Relaxed structures from a DFT study of interstitial F at the coincidence interface of NiAl(110) with O-terminated α-quartz SiO2(0001)

They can include metastable forms and reference structures, such as a clean host or a free molecule. Learned potentials proposed many of the starting structures, and made any amorphous part.

A slab (Al92FNi92O96Si40, net moment 1.9 μB), relaxed in r2SCAN with the first 54 atoms held:
321
Lattice="8.5906 0 0 0 20.2483 0 0 0 36.5" pbc="T T F"
Si 1.721 12.199 15.049
O 2.204 10.683 15.067
Si 1.805 7.101 15.336
Si 5.924 9.851 15.316
Si 1.688 17.089 15.341
Si 6.051 14.707 15.378
Si 6.151 19.43 15.353
Si 1.35 2.234 15.541
Si 5.831 4.633 15.468
O 5.475 0.411 16.125
O 1.165 8.38 16.137
O 6.087 8.532 16.229
O 5.422 11.062 16.289
O 6.557 13.489 16.318
O 2.344 15.921 16.283
O 1.01 3.581 16.354
O 2.326 6.003 16.386
O 5.229 15.69 16.383
O 0.728 17.831 16.438
O 6.41 18.176 16.367
O 6.87 3.853 16.504
Al 2.36 9.73 16.47
O 1.416 0.973 16.603
O 4.889 5.296 16.65
O 1.46 12.817 16.575
Al 8.49 4.444 17.481
Al 3.287 5 17.531
Al 5.874 12.322 17.498
Al 5.809 16.915 17.548
Al 3.006 16.685 17.829
Al 0.069 16.781 17.811
Al 0.117 0.612 17.944
Al 2.833 0.674 17.907
Al 5.644 0.659 17.853
Al 0.334 8.46 17.875
Al 0.188 12.48 17.932
Al 2.891 12.56 17.924
Ni 1.487 14.754 17.912
Al 5.774 8.43 17.958
Ni 4.417 14.513 18.017
Ni 7.367 14.653 18.017
Al 5.869 4.613 18.116
Ni 4.17 10.477 18.078
Ni 1.561 18.764 18.133
Ni 7.201 18.951 18.122
Ni 7.101 2.482 18.219
Ni 1.925 3.15 18.195
Ni 1.363 6.28 18.234
Ni 4.206 18.799 18.171
Ni 4.3 2.659 18.31
Ni 7.466 6.517 18.319
Ni 7.521 10.481 18.267
Ni 2.962 8.428 18.371
Ni 1.549 10.507 18.466
O 3.619 18.619 6.502
O 4.514 12.819 6.594
O 8.095 16.002 6.604
O 0.29 10.149 6.72
O 0.01 0.388 6.842
O 4.612 2.858 6.844
O 8.558 5.29 6.85
O 4.348 7.27 6.869
O 5.251 11.876 7.677
O 0.923 4.361 7.767
O 5.014 16.925 7.783
O 0.912 19.721 7.818
O 5.273 1.832 7.903
O 0.965 9.303 7.917
Si 7.527 16.322 8.048
Si 3.849 18.123 8.015
O 5.217 6.63 8.068
Si 4.05 12.869 8.143
Si 8.335 10.337 8.232
O 6.294 17.476 8.164
Si 8.288 0.368 8.428
Si 4.067 2.821 8.364
Si 8.296 5.2 8.44
Si 3.971 7.627 8.401
O 2.628 12.287 8.579
O 6.916 9.771 8.677
O 6.96 14.954 8.741
O 2.581 17.402 8.698
O 2.622 2.278 8.757
O 7.056 4.423 9.072
O 2.668 7.04 9.104
O 4.365 9.041 9.065
O 0.115 11.643 9.105
O 4.423 14.098 9.109
O 8.554 17.042 9.088
O 4.404 19.228 9.07
O 7.015 19.921 9.057
O 0.13 1.6 9.382
O 4.448 3.979 9.425
O 0.092 6.423 9.421
Si 5.734 9.573 9.749
Si 1.529 12.127 9.747
Si 5.807 14.618 9.795
Si 1.383 17.334 9.762
Si 5.695 19.639 9.928
Si 1.565 2.074 9.951
Si 5.846 4.386 10.131
Si 1.427 6.998 10.13
O 5.403 10.953 10.512
O 1.347 13.517 10.525
O 1.286 18.723 10.611
O 5.352 0.793 10.682
O 1.101 8.476 10.689
O 5.471 15.913 10.691
O 1.328 3.46 10.762
O 5.669 5.838 10.816
O 6.234 8.461 10.813
O 2.007 10.986 10.79
O 6.308 13.432 10.779
O 1.713 16.148 10.814
O 2.146 0.957 10.961
O 6 18.516 11.057
O 6.158 3.275 11.268
O 1.823 5.998 11.355
Si 1.654 9.666 11.636
Si 5.829 12.111 11.555
Si 1.588 14.736 11.551
Si 6.063 7.13 11.69
Si 5.788 17.075 11.746
Si 1.777 19.813 11.688
Si 5.726 1.824 11.849
Si 1.516 4.523 11.952
O 3.014 9.156 12.33
O 2.977 14.537 12.372
O 7.461 6.892 12.469
O 7.064 11.631 12.461
O 4.531 12.422 12.475
O 0.284 14.747 12.534
O 3.07 19.315 12.512
O 7.151 16.768 12.577
O 4.382 2.006 12.743
O 0.517 10.003 12.728
O 4.488 17.106 12.73
O 0.581 20.116 12.73
O 6.929 1.279 12.766
O 0.125 4.592 12.814
O 4.873 7.339 12.763
O 2.749 4.112 12.925
Si 3.886 13.626 13.338
Si 3.948 8.472 13.431
Si 8.174 15.882 13.443
Si 8.122 11.023 13.493
Si 3.876 18.368 13.533
Si 8.122 0.66 13.641
Si 8.048 5.868 13.561
Si 3.683 3.058 13.719
O 0.822 16.733 14.042
O 4.851 9.607 14.132
O 5.101 14.36 14.114
O 5.176 19.107 14.118
O 0.359 12.251 14.18
O 0.23 1.899 14.435
O 0.665 6.548 14.373
O 4.873 3.827 14.5
O 2.901 13.115 14.499
O 6.825 5.526 14.576
O 3.068 7.731 14.57
O 7.354 10.218 14.66
O 7.588 19.859 14.744
O 2.796 2.309 14.84
O 7.402 15.331 14.755
O 2.925 17.975 14.787
Ni 7.176 16.691 19.717
Ni 4.48 12.613 19.77
Ni 7.213 12.614 19.828
Ni 1.525 16.649 19.847
Ni 4.455 16.678 19.777
Ni 7.219 0.534 19.925
Al 0.119 14.62 19.903
Al 2.966 14.635 19.873
Al 5.851 14.644 19.902
Ni 1.518 0.438 19.985
Ni 4.359 0.495 19.992
Al 0.157 2.541 19.963
Ni 7.335 4.529 20.031
Ni 4.301 4.556 20.021
Al 5.812 6.528 20.04
Al 2.989 6.612 20.008
Ni 7.272 8.547 19.997
Al 5.837 10.588 19.981
Ni 1.553 12.592 20.02
Al 0.062 18.699 19.98
Al 5.8 18.743 19.988
Al 5.795 2.547 20.133
Ni 1.557 4.577 20.144
Ni 4.519 8.579 20.126
Al 2.921 18.689 20.054
Al 2.913 2.482 20.179
Al 0.156 6.569 20.218
Ni 1.479 8.593 20.246
Al 0.077 10.595 20.238
Al 3.061 10.556 20.168
Ni 1.544 14.631 21.888
Ni 7.243 14.642 21.924
Ni 4.417 14.658 21.898
Al 0.066 16.651 21.891
Al 2.976 16.652 21.902
Al 5.836 16.672 21.908
Al 0.079 0.477 21.997
Al 2.943 0.462 22.044
Al 5.823 0.477 22.02
Ni 7.282 2.499 22.035
Al 0.077 12.636 22.015
Al 3.021 12.632 21.994
Al 5.821 12.635 21.956
Ni 1.485 18.674 21.998
Ni 4.407 18.679 21.992
Ni 7.244 18.697 21.999
Ni 1.483 2.499 22.094
Ni 4.388 2.5 22.097
Al 0.102 4.529 22.122
Al 2.966 4.532 22.13
Al 5.827 4.521 22.08
Ni 4.408 6.542 22.051
Ni 7.23 6.527 22.095
Ni 1.588 6.557 22.141
Al 2.999 8.569 22.131
Al 5.864 8.561 22.104
Ni 1.572 10.608 22.134
Ni 4.457 10.597 22.11
Ni 7.202 10.619 22.109
Al 0.077 8.571 22.156
Al 2.975 14.643 23.944
Ni 1.524 16.647 23.905
Ni 1.505 0.503 24.048
Ni 4.398 0.469 24.045
Ni 7.257 0.472 24.04
Ni 1.564 12.608 24.022
Ni 7.215 12.624 24.047
Al 0.099 14.635 23.955
Al 5.823 14.658 23.96
Ni 4.405 16.683 23.968
Ni 7.247 16.665 23.992
Al 0.11 18.693 23.993
Al 2.931 18.695 23.978
Al 5.826 18.691 24.024
Al 0.08 2.516 24.112
Al 2.955 2.503 24.102
Al 5.839 2.484 24.105
Ni 4.418 4.497 24.148
Al 0.099 6.549 24.13
Al 2.998 6.543 24.149
Al 5.819 6.539 24.141
Ni 4.42 8.567 24.127
Ni 7.26 8.572 24.147
Al 0.096 10.602 24.097
Al 2.989 10.599 24.105
Al 5.836 10.604 24.127
Ni 4.424 12.623 24.096
Ni 1.527 4.545 24.159
Ni 7.248 4.529 24.17
Ni 1.539 8.576 24.161
Al 2.913 16.67 25.949
Al 0.097 12.63 25.993
Ni 1.55 14.621 25.963
Ni 4.367 14.693 25.954
Ni 7.271 14.667 25.965
Al 0.16 16.654 25.959
Ni 1.53 18.718 26.043
Ni 4.276 18.689 25.951
Ni 7.367 18.666 25.961
Al 5.831 0.392 26.091
Al 0.099 0.488 26.073
Al 2.943 0.483 26.05
Ni 1.53 2.508 26.109
Ni 4.405 2.466 26.132
Ni 7.243 2.482 26.138
Ni 1.565 6.561 26.129
Ni 7.243 6.554 26.137
Al 2.991 8.586 26.136
Al 5.82 8.585 26.139
Ni 1.53 10.598 26.101
Ni 4.409 10.614 26.092
Ni 7.264 10.616 26.105
Al 2.999 12.623 26.108
Al 5.808 16.679 26.075
Al 0.101 4.545 26.193
Al 2.975 4.516 26.156
Al 5.818 4.522 26.192
Ni 4.399 6.552 26.206
Al 0.103 8.552 26.181
Al 5.777 12.709 26.218
Ni 5.814 18.584 27.776
Ni 1.491 12.645 27.923
Ni 7.355 12.622 27.946
Ni 4.217 16.608 27.935
Ni 7.44 16.673 27.943
Ni 1.56 0.462 27.995
Ni 4.348 0.497 28.023
Ni 7.26 0.499 28.05
Al 0.089 14.6 28.047
Ni 5.87 14.783 27.974
Ni 1.524 16.686 28.014
Ni 1.565 4.482 28.074
Ni 0.116 6.473 28.108
Ni 1.572 8.637 28.087
Ni 4.387 8.667 28.072
Ni 7.245 8.657 28.087
Al 2.994 14.59 28.069
Al 3.041 18.694 28.143
Al 0.058 18.776 28.09
Al 0.114 2.471 28.226
Al 2.96 2.495 28.239
Al 5.813 2.464 28.189
Ni 7.25 4.487 28.167
Ni 4.363 4.577 28.179
Al 5.905 6.654 28.226
Al 0.119 10.662 28.216
Al 2.957 10.679 28.162
Al 5.848 10.652 28.156
Al 2.876 6.586 28.273
Al 5.816 17.01 29.594
Al 5.768 19.874 29.646
Al 0.102 8.001 29.791
Al 0.107 16.658 29.932
Al 5.825 4.569 30.011
F 5.686 18.5 30.837

A slab (Al92FNi92O96Si40, net moment 0.4 μB), relaxed in r2SCAN with the first 54 atoms held:
321
Lattice="8.5906 0 0 0 20.2483 0 0 0 36.5" pbc="T T F"
Si 1.721 12.199 15.049
O 2.204 10.683 15.067
Si 1.805 7.101 15.336
Si 5.924 9.851 15.316
Si 1.688 17.089 15.341
Si 6.051 14.707 15.378
Si 6.151 19.43 15.353
Si 1.35 2.234 15.541
Si 5.831 4.633 15.468
O 5.475 0.411 16.125
O 1.165 8.38 16.137
O 6.087 8.532 16.229
O 5.422 11.062 16.289
O 6.557 13.489 16.318
O 2.344 15.921 16.283
O 1.01 3.581 16.354
O 2.326 6.003 16.386
O 5.229 15.69 16.383
O 0.728 17.831 16.438
O 6.41 18.176 16.367
O 6.87 3.853 16.504
Al 2.36 9.73 16.47
O 1.416 0.973 16.603
O 4.889 5.296 16.65
O 1.46 12.817 16.575
Al 8.49 4.444 17.481
Al 3.287 5 17.531
Al 5.874 12.322 17.498
Al 5.809 16.915 17.548
Al 3.006 16.685 17.829
Al 0.069 16.781 17.811
Al 0.117 0.612 17.944
Al 2.833 0.674 17.907
Al 5.644 0.659 17.853
Al 0.334 8.46 17.875
Al 0.188 12.48 17.932
Al 2.891 12.56 17.924
Ni 1.487 14.754 17.912
Al 5.774 8.43 17.958
Ni 4.417 14.513 18.017
Ni 7.367 14.653 18.017
Al 5.869 4.613 18.116
Ni 4.17 10.477 18.078
Ni 1.561 18.764 18.133
Ni 7.201 18.951 18.122
Ni 7.101 2.482 18.219
Ni 1.925 3.15 18.195
Ni 1.363 6.28 18.234
Ni 4.206 18.799 18.171
Ni 4.3 2.659 18.31
Ni 7.466 6.517 18.319
Ni 7.521 10.481 18.267
Ni 2.962 8.428 18.371
Ni 1.549 10.507 18.466
F 7.451 15.354 5.886
O 3.715 18.646 6.517
O 4.503 12.864 6.596
O 0.282 10.159 6.716
O 8.426 16.012 6.725
O 8.559 0.406 6.824
O 8.539 5.296 6.843
O 4.615 2.847 6.855
O 4.339 7.28 6.865
O 5.245 11.906 7.662
O 0.905 4.362 7.753
O 6.295 17.411 7.782
O 0.879 19.722 7.779
O 5.261 1.824 7.926
O 0.957 9.305 7.906
O 4.975 16.807 7.965
Si 3.885 18.101 8.001
O 5.208 6.63 8.058
Si 4.036 12.883 8.145
Si 7.521 16.34 8.074
Si 8.328 10.335 8.23
Si 8.265 0.362 8.413
Si 4.053 2.819 8.37
Si 8.282 5.201 8.434
Si 3.964 7.625 8.4
O 2.617 12.293 8.572
O 2.6 2.287 8.748
O 6.905 9.774 8.668
O 6.937 14.98 8.716
O 2.594 17.386 8.681
O 8.573 17.063 9.047
O 7.005 19.885 9.042
O 7.042 4.424 9.065
O 2.66 7.038 9.099
O 4.361 9.037 9.069
O 0.11 11.64 9.105
O 4.406 14.104 9.123
O 4.408 19.212 9.078
O 0.111 1.584 9.38
O 4.433 3.979 9.428
O 0.084 6.422 9.415
Si 5.732 9.569 9.749
Si 1.525 12.12 9.748
Si 1.41 17.337 9.749
Si 5.795 14.624 9.793
Si 1.546 2.069 9.944
Si 5.689 19.644 9.932
Si 5.834 4.389 10.128
Si 1.419 6.991 10.127
O 5.403 10.95 10.511
O 1.344 13.506 10.533
O 1.295 18.717 10.602
O 5.36 0.796 10.683
O 1.097 8.47 10.688
O 6.328 13.42 10.734
O 5.504 15.901 10.719
O 1.304 3.45 10.761
O 5.66 5.842 10.809
O 6.24 8.459 10.809
O 2.013 10.973 10.776
O 1.69 16.135 10.791
O 2.142 0.954 10.947
O 6.013 18.504 11.04
O 6.152 3.28 11.266
O 1.816 5.987 11.346
Si 5.835 12.119 11.54
Si 1.652 9.66 11.633
Si 1.577 14.733 11.552
Si 6.063 7.129 11.688
Si 1.776 19.813 11.682
Si 5.793 17.082 11.763
Si 5.727 1.83 11.853
Si 1.507 4.514 11.95
O 3.01 9.154 12.33
O 4.534 12.454 12.444
O 2.965 14.553 12.376
O 7.461 6.886 12.463
O 7.064 11.647 12.457
O 0.267 14.752 12.523
O 3.068 19.321 12.508
O 7.153 16.792 12.599
O 4.381 2.004 12.743
O 0.511 10.012 12.716
O 4.48 17.115 12.724
O 0.572 20.112 12.715
O 6.932 1.286 12.765
O 0.122 4.588 12.818
O 4.873 7.343 12.759
O 2.747 4.104 12.914
Si 3.883 13.637 13.333
Si 3.948 8.473 13.432
Si 8.173 15.886 13.449
Si 8.119 11.03 13.49
Si 3.872 18.377 13.534
Si 8.123 0.659 13.638
Si 8.047 5.867 13.563
Si 3.682 3.059 13.719
O 0.831 16.726 14.038
O 4.85 9.61 14.13
O 5.1 14.368 14.109
O 5.176 19.11 14.114
O 0.36 12.254 14.176
O 0.237 1.895 14.428
O 0.667 6.551 14.368
O 4.873 3.833 14.492
O 2.902 13.109 14.488
O 6.824 5.528 14.575
O 3.069 7.728 14.567
O 7.351 10.22 14.65
O 7.586 19.856 14.736
O 2.797 2.311 14.839
O 7.403 15.328 14.755
O 2.921 17.981 14.784
Ni 7.176 16.691 19.719
Ni 4.481 12.614 19.768
Ni 7.213 12.614 19.827
Ni 1.525 16.65 19.847
Ni 4.454 16.678 19.779
Ni 7.221 0.533 19.927
Al 0.119 14.621 19.903
Al 2.965 14.636 19.872
Al 5.851 14.645 19.901
Ni 1.517 0.438 19.987
Ni 4.359 0.492 19.994
Al 0.158 2.541 19.962
Ni 7.338 4.529 20.027
Ni 4.301 4.556 20.019
Al 5.812 6.529 20.04
Al 2.989 6.612 20.007
Ni 7.273 8.547 19.997
Al 5.837 10.588 19.98
Ni 1.552 12.592 20.018
Al 0.062 18.698 19.987
Al 5.801 18.743 19.992
Al 5.795 2.545 20.131
Ni 1.557 4.577 20.14
Ni 4.518 8.579 20.128
Al 2.919 18.689 20.058
Al 2.914 2.48 20.178
Al 0.156 6.569 20.218
Ni 1.479 8.593 20.245
Al 0.077 10.595 20.238
Al 3.061 10.557 20.168
Ni 1.545 14.635 21.886
Ni 7.24 14.642 21.923
Ni 4.417 14.657 21.896
Al 0.066 16.654 21.898
Al 2.978 16.655 21.904
Al 5.835 16.673 21.911
Al 0.078 0.474 22.003
Al 2.945 0.46 22.049
Al 5.823 0.475 22.02
Ni 7.282 2.498 22.03
Al 0.079 12.638 22.012
Al 3.019 12.633 21.992
Al 5.82 12.635 21.954
Ni 1.487 18.679 22.015
Ni 4.405 18.68 21.999
Ni 7.245 18.695 22.013
Ni 1.484 2.496 22.087
Ni 4.389 2.499 22.095
Al 0.104 4.528 22.117
Al 2.964 4.531 22.124
Al 5.829 4.521 22.073
Ni 4.408 6.539 22.052
Ni 7.231 6.524 22.096
Ni 1.588 6.558 22.137
Al 2.998 8.569 22.13
Al 5.865 8.561 22.104
Ni 1.572 10.608 22.134
Ni 4.456 10.596 22.109
Ni 7.202 10.621 22.108
Al 0.077 8.571 22.155
Al 0.104 14.641 23.947
Al 2.97 14.646 23.944
Ni 1.535 16.662 23.905
Ni 1.508 0.493 24.048
Ni 7.249 0.472 24.047
Ni 1.563 12.61 24.022
Ni 7.218 12.628 24.041
Al 5.819 14.656 23.961
Ni 4.405 16.685 23.975
Ni 7.234 16.669 23.998
Al 0.094 18.696 24.022
Al 2.946 18.699 24.007
Al 5.822 18.693 24.031
Ni 4.405 0.474 24.05
Al 0.086 2.514 24.103
Al 2.952 2.503 24.095
Al 5.841 2.491 24.099
Ni 4.416 4.504 24.134
Al 2.997 6.545 24.146
Al 5.82 6.541 24.139
Al 0.101 6.551 24.128
Ni 4.42 8.568 24.126
Ni 7.261 8.573 24.148
Al 0.095 10.603 24.095
Al 2.988 10.598 24.104
Al 5.836 10.606 24.125
Ni 4.419 12.621 24.089
Ni 1.528 4.544 24.154
Ni 7.252 4.533 24.159
Ni 1.538 8.578 24.161
Ni 7.285 14.671 25.95
Al 0.177 16.659 25.926
Al 2.95 0.48 26.048
Al 0.095 12.629 25.99
Ni 1.546 14.619 25.97
Ni 4.352 14.683 25.952
Al 2.912 16.674 25.96
Ni 4.333 18.693 26.006
Ni 7.295 18.659 26.026
Al 5.831 0.411 26.1
Al 0.102 0.482 26.055
Ni 1.532 2.505 26.105
Ni 4.4 2.479 26.113
Ni 7.255 2.495 26.117
Al 2.975 4.517 26.148
Ni 1.567 6.563 26.127
Ni 7.243 6.555 26.135
Al 2.99 8.586 26.135
Al 5.819 8.584 26.139
Ni 1.528 10.597 26.1
Ni 4.408 10.612 26.088
Ni 7.263 10.612 26.103
Al 2.997 12.619 26.109
Al 5.785 16.663 26.091
Ni 1.532 18.717 26.057
Al 0.106 4.548 26.186
Al 5.819 4.524 26.182
Ni 4.399 6.555 26.2
Al 0.102 8.551 26.182
Al 5.779 12.707 26.203
Ni 1.482 12.641 27.923
Ni 7.35 12.617 27.94
Ni 4.183 16.592 27.947
Ni 7.459 16.663 27.854
Ni 1.557 0.464 27.983
Ni 4.353 0.475 28.019
Ni 7.292 0.496 28.018
Ni 5.869 14.759 27.954
Ni 1.492 16.684 28.031
Ni 5.787 18.538 27.963
Ni 1.571 4.481 28.069
Ni 0.118 6.472 28.104
Ni 1.572 8.635 28.087
Ni 4.386 8.666 28.071
Ni 7.242 8.655 28.088
Al 0.075 14.596 28.059
Al 2.984 14.576 28.075
Al 0.068 18.77 28.101
Al 0.119 2.476 28.22
Al 2.968 2.487 28.233
Al 5.819 2.458 28.162
Ni 7.252 4.486 28.154
Ni 4.364 4.574 28.167
Al 5.904 6.65 28.224
Al 0.115 10.657 28.215
Al 2.956 10.678 28.161
Al 5.845 10.652 28.152
Al 3.023 18.685 28.162
Al 2.879 6.585 28.27
Al 5.863 16.728 29.57
Al 5.846 19.989 29.698
Al 0.102 7.996 29.79
Al 5.827 4.547 29.997
Al 8.588 16.682 29.951
